Relaxed surfaces of AlCu2 (P6122)

Miller indices refer to the conventional cell with roughly a = 4.5 Å, c = 12.7 Å. A slab's termination, or an adsorbate's site, needn't be the most stable one. Unless it was free, the lattice is the bulk crystal's, which may come from another functional.

A (0001) slab with Cl added as an adsorbate (Al18ClCu36), relaxed in r2SCAN with the first 27 atoms held:
55
Lattice="0 7.7731 0 -6.7317 3.8865 0 0 0 24.8011" pbc="T T F"
Al -5.089 3.868 5.693
Al -0.601 3.868 5.693
Al -2.845 7.754 5.693
Cu -2.862 2.597 5.832
Cu -5.106 6.484 5.832
Cu -0.618 6.484 5.832
Cu -0.623 1.299 5.864
Cu -2.866 5.185 5.864
Cu -5.11 9.072 5.864
Al -5.893 5.309 7.921
Al -1.405 5.309 7.921
Al -3.649 9.196 7.921
Cu -1.428 2.717 7.96
Cu -3.68 3.998 7.982
Cu -3.672 6.604 7.96
Cu -5.924 7.885 7.982
Cu -1.437 7.885 7.982
Cu -5.916 10.49 7.96
Al -0.824 1.433 10.078
Cu -3.054 2.702 10.104
Cu -5.304 3.998 10.078
Cu -0.816 3.998 10.078
Al -3.068 5.319 10.078
Cu -5.298 6.589 10.104
Cu -0.811 6.589 10.104
Cu -3.06 7.884 10.078
Al -5.312 9.206 10.078
Cu -1.625 2.6 12.248
Al -3.904 3.882 12.216
Cu -6.116 5.181 12.212
Cu -1.615 5.192 12.182
Cu -3.861 6.483 12.22
Al -6.139 7.766 12.211
Al -1.644 7.782 12.234
Cu -3.854 9.068 12.183
Cu -6.112 10.373 12.221
Cu -5.304 8.978 14.248
Cu -0.809 3.787 14.341
Cu -3.046 5.07 14.284
Cu -3.061 7.657 14.339
Cu -0.824 1.223 14.381
Al -3.064 2.46 14.366
Cu -5.315 3.781 14.352
Al -5.29 6.338 14.357
Al -0.813 6.351 14.375
Cu -3.671 3.78 16.428
Cu -5.9 7.676 16.366
Cu -3.694 8.946 16.393
Cu -5.869 5.078 16.456
Cu -1.415 5.082 16.47
Cu -1.431 7.613 16.451
Al -5.848 10.203 16.548
Al -3.632 6.341 16.565
Al -1.453 2.584 16.655
Cl -0.837 1.297 18.429
